Relaxed structures from a DFT study of an adlayer of acac on Ni-terminated δ-Ni2Si(100) (axes b < a < c)

They can include metastable forms and reference structures, such as a clean host or a free molecule. Learned potentials proposed many of the starting structures, and made any amorphous part.

A slab (C15H21Ni48O6Si24), relaxed in rev-vdW-DF2 with the first 32 atoms held:
114
Lattice="10.2355 0 0 -0.551 10.2207 0 0 0 27.5" pbc="T T F"
Ni 0.311 1.679 6
Ni 7.85 4.234 6
Ni 5.154 6.789 6
Ni 2.457 9.344 6
Ni 4.737 0.949 6.646
Ni 2.041 3.504 6.646
Ni 9.58 6.059 6.646
Ni 6.883 8.614 6.646
Si 9.008 0.055 6.872
Si 6.311 2.61 6.872
Si 3.615 5.165 6.872
Si 0.918 7.72 6.872
Si 2.542 1.332 7.232
Si -0.155 3.887 7.232
Si 7.384 6.443 7.232
Si 4.687 8.998 7.232
Ni 8.507 2.226 7.459
Ni 5.81 4.782 7.459
Ni 3.114 7.337 7.459
Ni 0.417 9.892 7.459
Ni 6.777 0.401 8.104
Ni 4.081 2.956 8.104
Ni 1.384 5.511 8.104
Ni 8.923 8.067 8.104
Ni 0.762 2.154 8.508
Ni 8.3 4.709 8.508
Ni 5.604 7.264 8.508
Ni 2.907 9.819 8.508
Ni 9.268 0.329 9.154
Ni 6.571 2.884 9.154
Ni 3.874 5.439 9.154
Ni 1.178 7.994 9.154
Si 4.987 1.216 9.333
Si 2.309 3.768 9.345
Si 9.834 6.332 9.278
Si 7.131 8.886 9.319
Si 8.746 2.466 9.771
Si 6.024 5.033 9.783
Si 3.325 7.57 9.793
Si 0.653 10.119 9.779
Ni 2.777 1.573 9.931
Ni 0.094 4.143 9.862
Ni 7.611 6.692 9.887
Ni 4.918 9.246 9.913
Ni 7.171 0.827 10.561
Ni 4.48 3.382 10.575
Ni 1.812 5.913 10.616
Ni 9.307 8.495 10.571
Ni 0.402 1.709 11.03
Ni 7.875 4.276 11.044
Ni 5.176 6.9 11.037
Ni 2.552 9.411 11.035
Ni 9.535 6.031 11.484
Ni 4.725 0.931 11.589
Ni 2.037 3.448 11.597
Ni 6.85 8.599 11.563
Si 6.292 2.596 12.098
Si -0.155 3.85 12.124
Si 0.839 7.625 12.076
Si 8.423 10.2 12.108
Ni 8.523 2.2 12.159
Ni 5.767 4.822 12.175
Si 3.499 5.09 12.247
Si 7.366 6.449 12.203
Ni 0.416 9.835 12.176
Ni 3.058 7.295 12.255
Si 4.713 9.047 12.324
Si 2.603 1.337 12.361
Ni 6.815 0.431 12.931
Ni 4.141 2.967 12.958
Ni 1.227 5.444 13.012
Ni 8.907 8.014 12.969
O 4.189 8.398 13.926
O 2.157 0.717 13.994
O 0.4 5.702 14.74
O 6.731 0.464 14.811
O 4.238 2.92 14.85
H 8.676 3.29 14.787
H 1.653 8.186 14.791
H 9.84 0.747 14.858
O 8.859 7.976 14.858
H 0.216 3.188 14.987
C 1.675 1.161 15.149
C 3.668 8.839 15.072
C 9.642 5.142 15.318
C 9.54 3.643 15.38
H 2.711 6.978 15.493
C 2.478 8.055 15.513
H -0.047 9.619 15.516
C 0.411 0.492 15.571
H 6.247 7.916 15.58
C 8.245 7.195 15.674
C 5.906 0.424 15.766
C 3.426 2.917 15.818
C 8.589 5.864 15.92
C 4.172 9.852 15.862
C 2.249 2.127 15.954
C 7.028 7.775 16.344
H 9.374 3.309 16.417
H 7.905 5.288 16.548
H 2.134 8.344 16.514
H 0.102 0.79 16.581
H 6.512 2.29 16.611
H 7.27 8.771 16.742
H 3.115 4.79 16.785
H 3.603 10.011 16.778
H 1.698 2.311 16.878
C 3.73 3.886 16.939
H 4.785 4.184 16.9
C 6.284 1.272 16.96
H 6.638 7.136 17.147
H 7.203 0.866 17.414
H 5.499 1.308 17.726
H 3.481 3.48 17.929

A slab (C15H21Ni48O6Si24), relaxed in rev-vdW-DF2 with the first 32 atoms held:
114
Lattice="10.2355 0 0 -0.551 10.2207 0 0 0 27.5" pbc="T T F"
Ni 0.311 1.679 6
Ni 7.85 4.234 6
Ni 5.154 6.789 6
Ni 2.457 9.344 6
Ni 4.737 0.949 6.646
Ni 2.041 3.504 6.646
Ni 9.58 6.059 6.646
Ni 6.883 8.614 6.646
Si 9.008 0.055 6.872
Si 6.311 2.61 6.872
Si 3.615 5.165 6.872
Si 0.918 7.72 6.872
Si 2.542 1.332 7.232
Si -0.155 3.887 7.232
Si 7.384 6.443 7.232
Si 4.687 8.998 7.232
Ni 8.507 2.226 7.459
Ni 5.81 4.782 7.459
Ni 3.114 7.337 7.459
Ni 0.417 9.892 7.459
Ni 6.777 0.401 8.104
Ni 4.081 2.956 8.104
Ni 1.384 5.511 8.104
Ni 8.923 8.067 8.104
Ni 0.762 2.154 8.508
Ni 8.3 4.709 8.508
Ni 5.604 7.264 8.508
Ni 2.907 9.819 8.508
Ni 9.268 0.329 9.154
Ni 6.571 2.884 9.154
Ni 3.874 5.439 9.154
Ni 1.178 7.994 9.154
Si 4.992 1.219 9.342
Si 2.299 3.76 9.27
Si 9.833 6.33 9.279
Si 7.131 8.89 9.298
Si 6.054 5.054 9.721
Si 8.74 2.481 9.782
Si 3.351 7.586 9.763
Si 0.671 10.142 9.767
Ni 2.8 1.586 9.923
Ni 0.077 4.133 9.859
Ni 7.633 6.715 9.861
Ni 4.92 9.252 9.92
Ni 1.763 5.922 10.536
Ni 7.17 0.849 10.563
Ni 4.584 3.424 10.608
Ni 9.38 8.524 10.638
Ni 0.382 1.669 11.07
Ni 7.797 4.304 11.063
Ni 5.229 6.788 11.088
Ni 2.478 9.407 11.088
Ni 2.02 3.482 11.48
Ni 9.544 6.044 11.506
Ni 6.85 8.652 11.544
Ni 4.775 0.911 11.621
Si 8.99 0.044 11.908
Si 3.603 5.111 11.923
Si 0.881 7.64 12.004
Si 6.266 2.594 12.061
Si 7.372 6.466 12.138
Ni 8.504 2.245 12.178
Si -0.174 3.887 12.152
Ni 3.086 7.284 12.153
Si 2.567 1.338 12.25
Si 4.641 8.923 12.265
Ni 0.419 9.878 12.471
Ni 5.842 4.794 12.617
Ni 1.346 5.482 12.917
Ni 4.022 3.002 12.997
Ni 6.907 0.521 13.087
Ni 8.855 8.026 13.077
O 5.132 9.348 13.992
H 3.601 5.217 14.313
O -0.128 9.227 14.316
O 5.89 4.423 14.575
C 3.568 4.193 14.704
O 1.292 4.649 14.704
O 8.356 7.04 14.671
O 7.821 0.846 14.772
H 5.376 6.607 14.845
H 2.443 9.465 14.809
H 3.77 7.372 14.926
C 4.88 3.69 14.974
C 2.237 3.903 15.132
C 5.44 8.708 15.118
C 0.524 8.665 15.29
C 4.785 7.394 15.352
H 1.202 2.083 15.491
H 4.592 1.666 15.734
C 9.13 6.802 15.655
C 1.804 9.334 15.698
C 7.754 0.137 15.817
H 6.26 2.303 15.793
C 5.204 2.561 15.919
H 9.22 4.723 16.017
C 0.07 7.531 15.963
C 6.35 9.23 16.01
H 2.135 0.12 16.082
C 1.818 2.801 16.059
H 4.757 7.146 16.422
H 2.662 2.278 16.521
H 7.668 5.455 16.46
C 8.755 5.607 16.489
H 2.343 8.767 16.467
H 9.15 1.479 16.735
H 1.176 3.227 16.845
H 0.678 7.165 16.791
C 8.692 0.504 16.94
H 6.49 8.67 16.935
H 5.039 2.888 16.961
H 8.934 9.961 17.011
H 9.12 5.684 17.522
H 8.167 0.526 17.907

A slab (C15H21Ni48O6Si24), relaxed in rev-vdW-DF2 with the first 32 atoms held:
114
Lattice="10.2355 0 0 -0.551 10.2207 0 0 0 27.5" pbc="T T F"
Ni 0.311 1.679 6
Ni 7.85 4.234 6
Ni 5.154 6.789 6
Ni 2.457 9.344 6
Ni 4.737 0.949 6.646
Ni 2.041 3.504 6.646
Ni 9.58 6.059 6.646
Ni 6.883 8.614 6.646
Si 9.008 0.055 6.872
Si 6.311 2.61 6.872
Si 3.615 5.165 6.872
Si 0.918 7.72 6.872
Si 2.542 1.332 7.232
Si -0.155 3.887 7.232
Si 7.384 6.443 7.232
Si 4.687 8.998 7.232
Ni 8.507 2.226 7.459
Ni 5.81 4.782 7.459
Ni 3.114 7.337 7.459
Ni 0.417 9.892 7.459
Ni 6.777 0.401 8.104
Ni 4.081 2.956 8.104
Ni 1.384 5.511 8.104
Ni 8.923 8.067 8.104
Ni 0.762 2.154 8.508
Ni 8.3 4.709 8.508
Ni 5.604 7.264 8.508
Ni 2.907 9.819 8.508
Ni 9.268 0.329 9.154
Ni 6.571 2.884 9.154
Ni 3.874 5.439 9.154
Ni 1.178 7.994 9.154
Si 4.989 1.218 9.333
Si 2.303 3.774 9.349
Si 9.843 6.324 9.287
Si 7.131 8.888 9.297
Si 8.747 2.469 9.772
Si 6.026 5.03 9.784
Si 3.322 7.572 9.792
Si 0.652 10.12 9.784
Ni 2.777 1.58 9.921
Ni 0.089 4.133 9.904
Ni 7.623 6.696 9.864
Ni 4.917 9.245 9.908
Ni 7.172 0.836 10.56
Ni 4.481 3.374 10.578
Ni 1.812 5.917 10.627
Ni 9.328 8.495 10.575
Ni 0.409 1.709 11.024
Ni 7.877 4.271 11.047
Ni 5.166 6.886 11.036
Ni 2.545 9.425 11.023
Ni 9.543 6.015 11.496
Ni 6.843 8.599 11.527
Ni 4.736 0.927 11.588
Ni 2.023 3.474 11.601
Si 6.301 2.584 12.132
Si 7.341 6.44 12.144
Si 0.829 7.615 12.096
Si 8.424 10.193 12.07
Ni 8.54 2.202 12.164
Si -0.152 3.873 12.226
Ni 5.766 4.798 12.178
Si 3.517 5.102 12.238
Ni 0.407 9.822 12.219
Si 2.602 1.359 12.309
Ni 3.054 7.315 12.254
Si 4.719 9.045 12.315
Ni 6.835 0.415 12.93
Ni 8.853 7.989 12.933
Ni 4.123 2.958 12.962
Ni 1.275 5.483 13.059
O 2.01 0.678 13.872
O 4.194 8.398 13.913
H 9.7 1.117 14.725
O 9.172 7.486 14.724
O 6.991 0.206 14.798
O 4.28 2.665 14.821
H 1.696 8.44 14.752
H 6.607 5.968 14.878
O 1.151 5.491 14.974
C 1.568 1.112 15.056
C 3.765 8.839 15.097
H -0.454 9.776 15.252
C 0.197 0.643 15.406
H 6.703 7.678 15.352
C 8.574 6.614 15.457
C 2.466 8.249 15.518
C 7.074 6.673 15.593
H 2.557 7.152 15.567
C 3.612 2.434 15.863
C 5.781 10.218 15.852
C 2.31 1.851 15.951
C 0.436 5.342 16.016
C 4.477 9.646 15.958
C 9.3 5.656 16.175
H 10.171 0.901 16.441
H 2.128 8.639 16.487
H 6.748 6.374 16.601
H 1.835 1.959 16.927
H 4.01 9.762 16.938
H 7.533 1.339 17.029
H 2.124 4.399 16.959
H 8.79 5.172 17.011
C 7.049 0.357 17.136
C 4.281 2.872 17.149
H 5.308 2.482 17.166
H 4.364 3.971 17.156
C 1.152 4.81 17.24
H 7.297 9.836 17.303
H 0.555 4.044 17.758
H 6.386 0.353 18.009
H 3.746 2.545 18.049
H 1.308 5.637 17.953

A slab (C20H28Ni48O8Si24), relaxed in rev-vdW-DF2 with the first 32 atoms held:
128
Lattice="10.2355 0 0 -0.551 10.2207 0 0 0 27.5" pbc="T T F"
Ni 0.311 1.679 6
Ni 7.85 4.234 6
Ni 5.154 6.789 6
Ni 2.457 9.344 6
Ni 4.737 0.949 6.646
Ni 2.041 3.504 6.646
Ni 9.58 6.059 6.646
Ni 6.883 8.614 6.646
Si 9.008 0.055 6.872
Si 6.311 2.61 6.872
Si 3.615 5.165 6.872
Si 0.918 7.72 6.872
Si 2.542 1.332 7.232
Si -0.155 3.887 7.232
Si 7.384 6.443 7.232
Si 4.687 8.998 7.232
Ni 8.507 2.226 7.459
Ni 5.81 4.782 7.459
Ni 3.114 7.337 7.459
Ni 0.417 9.892 7.459
Ni 6.777 0.401 8.104
Ni 4.081 2.956 8.104
Ni 1.384 5.511 8.104
Ni 8.923 8.067 8.104
Ni 0.762 2.154 8.508
Ni 8.3 4.709 8.508
Ni 5.604 7.264 8.508
Ni 2.907 9.819 8.508
Ni 9.268 0.329 9.154
Ni 6.571 2.884 9.154
Ni 3.874 5.439 9.154
Ni 1.178 7.994 9.154
Si 4.988 1.212 9.303
Si 2.291 3.766 9.301
Si 9.83 6.322 9.302
Si 7.133 8.877 9.301
Si 8.752 2.487 9.771
Si 6.056 5.043 9.768
Si 3.358 7.598 9.771
Si 0.663 10.153 9.768
Ni 2.793 1.599 9.872
Ni 0.096 4.154 9.873
Ni 7.635 6.709 9.872
Ni 4.938 9.264 9.873
Ni 7.189 0.848 10.626
Ni 4.5 3.399 10.625
Ni 1.795 5.958 10.625
Ni 9.342 8.509 10.625
Ni 0.388 1.774 11.028
Ni 7.92 4.327 11.028
Ni 5.23 6.884 11.028
Ni 2.527 9.437 11.028
Ni 4.802 0.961 11.575
Ni 2.111 3.519 11.575
Ni 9.644 6.071 11.575
Ni 6.953 8.63 11.575
Si 9.032 0.1 11.755
Si 6.33 2.648 11.783
Si 3.639 5.211 11.755
Si 0.937 7.758 11.783
Si 2.609 1.347 12.166
Si -0.086 3.902 12.165
Si 7.451 6.458 12.166
Si 4.756 9.012 12.166
Ni 8.543 2.272 12.305
Ni 5.848 4.827 12.31
Ni 3.15 7.383 12.305
Ni 0.455 9.937 12.31
Ni 6.8 0.225 13.175
Ni 4.107 2.785 13.172
Ni 1.406 5.336 13.174
Ni 8.949 7.896 13.172
O 7.795 1.774 14.068
O 5.031 4.371 14.058
O 2.401 6.885 14.068
O -0.361 9.481 14.058
H 0.05 1.779 14.747
H 7.561 4.316 14.696
H 4.892 6.889 14.749
H 2.169 9.427 14.698
O 3.802 2.071 14.97
O 1.088 4.637 14.983
O 8.642 7.183 14.971
O 5.931 9.747 14.984
C 7.611 2.265 15.247
C 2.217 7.375 15.248
H 1.606 1.19 15.301
H 9.129 3.775 15.261
C 4.899 4.824 15.258
H 6.448 6.3 15.303
H 3.737 8.884 15.264
C -0.493 9.934 15.257
C 0.521 1.113 15.488
C 8.047 3.677 15.452
C 5.363 6.223 15.49
C 2.654 8.786 15.454
C 6.624 0.151 16.092
C 3.951 2.682 16.085
C 1.23 5.26 16.091
C 8.793 7.794 16.085
C 7.066 1.48 16.264
C 4.388 4.011 16.271
C 1.672 6.589 16.264
C 9.23 9.123 16.271
H 0.289 1.464 16.502
H 7.804 4.043 16.458
H 5.13 6.573 16.504
H 2.411 9.152 16.459
H -0.044 3.916 17.209
H 4.801 9.026 17.211
H 4.173 0.926 17.285
H 2.544 1.602 17.314
C 3.611 1.868 17.314
H 7.003 1.914 17.262
H 4.358 4.42 17.282
C 0.901 4.461 17.334
H 9.01 6.036 17.283
H 7.384 6.718 17.317
H 1.609 7.023 17.262
C 8.452 6.98 17.315
H 9.2 9.533 17.281
C 5.745 9.573 17.335
H 1.691 3.713 17.486
H 6.537 8.826 17.489
H 3.849 2.402 18.244
H 0.851 5.094 18.23
H 8.695 7.512 18.244
H 5.693 10.207 18.231

A slab (C20H28Ni48O8Si24), relaxed in rev-vdW-DF2 with the first 32 atoms held:
128
Lattice="10.2355 0 0 -0.551 10.2207 0 0 0 27.5" pbc="T T F"
Ni 0.311 1.679 6
Ni 7.85 4.234 6
Ni 5.154 6.789 6
Ni 2.457 9.344 6
Ni 4.737 0.949 6.646
Ni 2.041 3.504 6.646
Ni 9.58 6.059 6.646
Ni 6.883 8.614 6.646
Si 9.008 0.055 6.872
Si 6.311 2.61 6.872
Si 3.615 5.165 6.872
Si 0.918 7.72 6.872
Si 2.542 1.332 7.232
Si -0.155 3.887 7.232
Si 7.384 6.443 7.232
Si 4.687 8.998 7.232
Ni 8.507 2.226 7.459
Ni 5.81 4.782 7.459
Ni 3.114 7.337 7.459
Ni 0.417 9.892 7.459
Ni 6.777 0.401 8.104
Ni 4.081 2.956 8.104
Ni 1.384 5.511 8.104
Ni 8.923 8.067 8.104
Ni 0.762 2.154 8.508
Ni 8.3 4.709 8.508
Ni 5.604 7.264 8.508
Ni 2.907 9.819 8.508
Ni 9.268 0.329 9.154
Ni 6.571 2.884 9.154
Ni 3.874 5.439 9.154
Ni 1.178 7.994 9.154
Si 4.988 1.211 9.303
Si 2.291 3.764 9.3
Si 9.831 6.321 9.303
Si 7.133 8.875 9.3
Si 8.752 2.486 9.772
Si 6.058 5.042 9.764
Si 3.359 7.597 9.772
Si 0.665 10.153 9.764
Ni 2.795 1.597 9.874
Ni 0.096 4.152 9.874
Ni 7.637 6.708 9.874
Ni 4.938 9.262 9.874
Ni 7.185 0.848 10.626
Ni 4.509 3.394 10.624
Ni 1.791 5.958 10.626
Ni 9.351 8.505 10.624
Ni 0.394 1.771 11.029
Ni 7.913 4.322 11.03
Ni 5.236 6.881 11.029
Ni 2.52 9.432 11.03
Ni 4.802 0.951 11.576
Ni 2.121 3.513 11.573
Ni 9.644 6.061 11.576
Ni 6.963 8.624 11.573
Si 9.039 0.103 11.731
Si 3.646 5.213 11.731
Si 6.327 2.64 11.801
Si 0.934 7.75 11.801
Si 2.61 1.34 12.169
Si -0.083 3.893 12.165
Si 7.452 6.45 12.169
Si 4.759 9.003 12.165
Ni 8.543 2.268 12.303
Ni 5.849 4.821 12.321
Ni 3.15 7.378 12.303
Ni 0.456 9.931 12.322
Ni 6.811 0.205 13.173
Ni 4.128 2.777 13.169
Ni 1.417 5.315 13.173
Ni 8.971 7.887 13.169
O 7.823 1.737 14.07
O 4.969 4.397 14.055
O 2.43 6.846 14.07
O -0.425 9.508 14.055
H 7.58 4.261 14.745
H 2.186 9.371 14.745
H 0.1 1.756 14.862
H 4.943 6.866 14.862
O 3.884 2.007 14.951
O 1.14 4.577 14.973
O 8.727 7.117 14.951
O 5.982 9.688 14.973
H 1.66 1.116 15.345
C 7.662 2.202 15.262
H 9.164 3.73 15.274
C 4.93 4.778 15.285
H 6.503 6.226 15.346
C 2.269 7.312 15.262
H 3.77 8.84 15.274
C -0.463 9.888 15.285
C 8.086 3.615 15.482
C 2.693 8.725 15.482
C 0.579 1.051 15.559
C 5.422 6.161 15.559
C 6.701 0.069 16.09
C 4.057 2.589 16.077
C 1.308 5.179 16.09
C 8.9 7.699 16.077
C 7.146 1.395 16.277
C 4.488 3.916 16.29
C 1.753 6.505 16.277
C 9.33 9.026 16.29
H 7.857 3.961 16.498
H 2.463 9.071 16.498
H 0.385 1.358 16.595
H 5.228 6.468 16.595
H 4.215 0.758 17.174
H 0.108 3.749 17.184
H 9.056 5.867 17.173
H 4.949 8.86 17.184
C 3.747 1.742 17.292
H 7.104 1.81 17.284
H 4.51 4.283 17.316
C 1.009 4.359 17.327
H 1.711 6.921 17.284
C 8.59 6.852 17.292
H 9.353 9.393 17.317
C 5.851 9.47 17.326
H 2.662 1.573 17.37
H 7.505 6.685 17.371
H 1.85 3.672 17.498
H 6.691 8.781 17.496
H 4.102 2.207 18.221
H 0.897 4.988 18.22
H 8.946 7.316 18.221
H 5.741 10.098 18.22

A slab (C20H28Ni48O8Si24), relaxed in rev-vdW-DF2 with the first 32 atoms held:
128
Lattice="10.2355 0 0 -0.551 10.2207 0 0 0 27.5" pbc="T T F"
Ni 0.311 1.679 6
Ni 7.85 4.234 6
Ni 5.154 6.789 6
Ni 2.457 9.344 6
Ni 4.737 0.949 6.646
Ni 2.041 3.504 6.646
Ni 9.58 6.059 6.646
Ni 6.883 8.614 6.646
Si 9.008 0.055 6.872
Si 6.311 2.61 6.872
Si 3.615 5.165 6.872
Si 0.918 7.72 6.872
Si 2.542 1.332 7.232
Si -0.155 3.887 7.232
Si 7.384 6.443 7.232
Si 4.687 8.998 7.232
Ni 8.507 2.226 7.459
Ni 5.81 4.782 7.459
Ni 3.114 7.337 7.459
Ni 0.417 9.892 7.459
Ni 6.777 0.401 8.104
Ni 4.081 2.956 8.104
Ni 1.384 5.511 8.104
Ni 8.923 8.067 8.104
Ni 0.762 2.154 8.508
Ni 8.3 4.709 8.508
Ni 5.604 7.264 8.508
Ni 2.907 9.819 8.508
Ni 9.268 0.329 9.154
Ni 6.571 2.884 9.154
Ni 3.874 5.439 9.154
Ni 1.178 7.994 9.154
Si 4.987 1.214 9.372
Si 2.291 3.769 9.372
Si 9.83 6.324 9.372
Si 7.133 8.879 9.372
Si 8.746 2.476 9.77
Si 6.05 5.031 9.77
Si 3.353 7.586 9.77
Si 0.656 10.141 9.77
Ni 2.782 1.587 9.948
Ni 0.085 4.142 9.948
Ni 7.624 6.697 9.948
Ni 4.927 9.252 9.948
Ni 7.179 0.834 10.562
Ni 4.483 3.389 10.562
Ni 1.786 5.944 10.562
Ni 9.325 8.499 10.562
Ni 0.398 1.766 10.994
Ni 7.937 4.322 10.995
Ni 5.24 6.877 10.994
Ni 2.544 9.432 10.994
Ni 4.707 0.914 11.666
Ni 2.01 3.469 11.666
Ni 9.549 6.024 11.666
Ni 6.853 8.579 11.666
Si 8.959 0.016 12.022
Si 6.263 2.571 12.022
Si 3.566 5.126 12.022
Si 0.869 7.681 12.022
Ni 8.497 2.221 12.141
Ni 5.801 4.776 12.141
Ni 3.104 7.331 12.141
Ni 0.407 9.886 12.141
Si 2.611 1.381 12.383
Si -0.085 3.936 12.383
Si 7.453 6.492 12.383
Si 4.757 9.047 12.383
Ni 6.87 0.496 12.989
Ni 4.173 3.051 12.989
Ni 1.476 5.607 12.989
Ni 9.015 8.162 12.989
O 1.773 0.539 13.845
O 9.313 3.094 13.845
O 6.616 5.65 13.845
O 3.92 8.204 13.845
H 4.285 0.375 14.689
H 1.59 2.932 14.69
H 9.127 5.485 14.69
H 6.432 8.042 14.689
O 6.911 1.009 14.849
O 4.213 3.564 14.849
O 1.518 6.119 14.85
O 9.055 8.674 14.849
C 2.184 0.07 15.02
C 9.725 2.625 15.02
C 7.027 5.18 15.02
C 4.332 7.735 15.02
C 3.53 0.527 15.475
C 0.834 3.083 15.476
C 8.372 5.638 15.475
C 5.677 8.193 15.475
H 3.508 1.612 15.649
H 8.35 6.723 15.649
H 5.654 9.278 15.649
H 0.811 4.168 15.651
C 7.621 1.333 15.84
C 4.923 3.888 15.84
C 2.228 6.443 15.84
C -0.471 8.998 15.84
C 8.946 1.871 15.876
C 6.247 4.427 15.877
C 3.553 6.981 15.876
C 0.854 9.537 15.877
H 3.834 0.005 16.392
H 1.139 2.561 16.392
H 8.676 5.117 16.393
H 5.981 7.672 16.392
H 9.412 1.754 16.859
H 6.714 4.31 16.859
H 4.019 6.864 16.859
H 1.32 9.42 16.859
H 5.936 0.882 17.107
H 3.236 3.445 17.107
H 0.542 5.995 17.108
H 8.078 8.554 17.106
C 7.01 1.073 17.21
C 4.312 3.626 17.21
C 1.617 6.183 17.211
C 9.154 8.737 17.21
H 7.476 0.189 17.674
H 4.769 2.734 17.667
H 2.08 5.297 17.673
H 9.612 7.846 17.668
H 7.174 1.922 17.89
H 4.485 4.469 17.895
H 1.784 7.031 17.891
H 9.325 9.581 17.895

A slab (C25H35Ni48O10Si24), relaxed in rev-vdW-DF2 with the first 32 atoms held:
142
Lattice="10.2355 0 0 -0.551 10.2207 0 0 0 27.5" pbc="T T F"
Ni 0.311 1.679 6
Ni 7.85 4.234 6
Ni 5.154 6.789 6
Ni 2.457 9.344 6
Ni 4.737 0.949 6.646
Ni 2.041 3.504 6.646
Ni 9.58 6.059 6.646
Ni 6.883 8.614 6.646
Si 9.008 0.055 6.872
Si 6.311 2.61 6.872
Si 3.615 5.165 6.872
Si 0.918 7.72 6.872
Si 2.542 1.332 7.232
Si -0.155 3.887 7.232
Si 7.384 6.443 7.232
Si 4.687 8.998 7.232
Ni 8.507 2.226 7.459
Ni 5.81 4.782 7.459
Ni 3.114 7.337 7.459
Ni 0.417 9.892 7.459
Ni 6.777 0.401 8.104
Ni 4.081 2.956 8.104
Ni 1.384 5.511 8.104
Ni 8.923 8.067 8.104
Ni 0.762 2.154 8.508
Ni 8.3 4.709 8.508
Ni 5.604 7.264 8.508
Ni 2.907 9.819 8.508
Ni 9.268 0.329 9.154
Ni 6.571 2.884 9.154
Ni 3.874 5.439 9.154
Ni 1.178 7.994 9.154
Si 4.974 1.223 9.222
Si 7.156 8.868 9.32
Si 2.297 3.758 9.373
Si 9.836 6.328 9.36
Si 0.658 10.145 9.735
Si 8.733 2.507 9.755
Si 6.057 5.04 9.766
Si 3.356 7.575 9.789
Ni 4.956 9.28 9.802
Ni 2.782 1.562 9.935
Ni 0.094 4.147 9.913
Ni 7.631 6.683 9.954
Ni 4.493 3.449 10.554
Ni 1.79 5.938 10.609
Ni 9.326 8.454 10.579
Ni 7.264 0.87 10.656
Ni 0.262 1.75 11.005
Ni 5.289 6.903 10.979
Ni 2.581 9.403 11.041
Ni 7.879 4.303 11.112
Ni 4.781 0.976 11.436
Ni 2.057 3.295 11.649
Ni 9.567 6.057 11.645
Ni 6.915 8.692 11.591
Si 6.35 2.672 11.843
Si 9.031 0.045 12.008
Si 3.504 5.015 12.012
Si 4.692 9.023 12.041
Ni 0.48 9.89 12.029
Si 0.922 7.635 12.085
Si -0.135 3.876 12.197
Ni 3.148 7.253 12.232
Ni 5.712 4.859 12.371
Si 7.431 6.585 12.363
Si 2.667 1.201 12.498
Ni 8.475 2.188 12.563
Ni 4.249 2.856 12.941
Ni 1.465 5.367 13.049
Ni 6.473 0.372 13.146
Ni 9.157 8.22 13.088
H 0.435 1.629 13.608
O 7.077 6.548 14.049
O 3.754 7.575 14.049
O 2.688 0.935 14.293
O 5.344 1.701 14.262
C 6.378 5.376 14.262
C 4.973 5.466 14.284
O 8.466 1.945 14.526
H 8.099 4.206 14.48
H 1.352 8.994 14.632
C 0.478 1.502 14.686
C 4.416 6.776 14.736
O 6.514 9.632 14.665
H 9.937 3.996 14.839
H 4.449 4.656 14.798
H 9.791 5.751 14.894
H 1.564 7.267 14.88
H 6.627 3.374 14.969
C 7.136 4.332 14.968
O 2.094 5.082 14.964
O 9.165 8.043 14.98
C 1.699 1.109 15.166
C 9.462 1.721 15.292
C 1.275 8.201 15.386
C -0.187 4.869 15.5
C 5.214 1.603 15.557
H 3.584 3.023 15.681
C 1.237 4.894 15.922
C -0.127 8.004 15.864
C 6.204 9.877 15.877
H 7.301 4.692 16
C 4.637 7.058 16.159
H 1.994 8.363 16.196
C 5.837 0.63 16.322
C 4.452 2.673 16.261
H 9.344 4.805 16.329
H 5.103 3.539 16.441
H 4.335 8.081 16.408
H 5.67 6.842 16.465
H 7.252 8.123 16.469
C 2.011 0.82 16.6
H 3.017 0.399 16.695
H 4.035 6.31 16.731
C 9.239 1.805 16.771
C 6.917 9.066 16.905
H 1.286 0.101 17.008
H 8.179 1.984 16.986
H 1.935 1.743 17.194
H 9.844 2.633 17.174
C -0.283 7.691 17.224
H 7.822 9.595 17.235
H 9.577 0.895 17.284
H 4.124 2.347 17.252
C 1.452 4.663 17.291
H 5.677 0.685 17.4
O 7.964 6.366 17.364
H 0.515 4.527 17.834
O 3.775 4.902 17.83
H 0.618 7.863 17.817
H 6.294 8.889 17.794
C 8.947 6.918 17.899
C 2.598 4.629 18.145
C 9.143 6.725 19.399
C 2.349 4.202 19.588
H 8.828 5.711 19.681
H -0.061 6.906 19.731
H 2.856 3.24 19.765
H 1.287 4.093 19.842
H 8.483 7.429 19.931
H 2.817 4.932 20.264
